Relaxed crystal structures

Zn(N3)2 (C2), relaxed in r2SCAN:
{"group": "C2", "cell": {"a": 10.97, "b": 5.635, "c": 7.185, "beta": 117.37}, "sites": [["Zn", "4c", 0.1412, 0, 0.931], ["N", "2a", 0, 0.4399, 0], ["N", "2a", 0, 0.641, 0], ["N", "2a", 0, 0.8579, 0], ["N", "2b", 0, 0.1806, 0.5], ["N", "4c", 0.0848, 0.1899, 0.6738], ["N", "4c", 0.1555, 0.6727, 0.4965], ["N", "4c", 0.1875, 0.6871, 0.6706], ["N", "4c", 0.2191, 0.7072, 0.856]]}

BaZnGeSe4 (Ama2), relaxed in r2SCAN:
{"group": "Ama2", "cell": {"a": 11.4, "b": 11.095, "c": 6.497}, "sites": [["Ba", "4a", 0, 0, 0], ["Zn", "4b", 0.25, 0.1525, 0.4247], ["Ge", "4b", 0.25, 0.2796, 0.9966], ["Se", "4b", 0.25, 0.1042, 0.7843], ["Se", "4b", 0.25, 0.4432, 0.7697], ["Se", "8c", 0.0903, 0.2573, 0.2293]]}
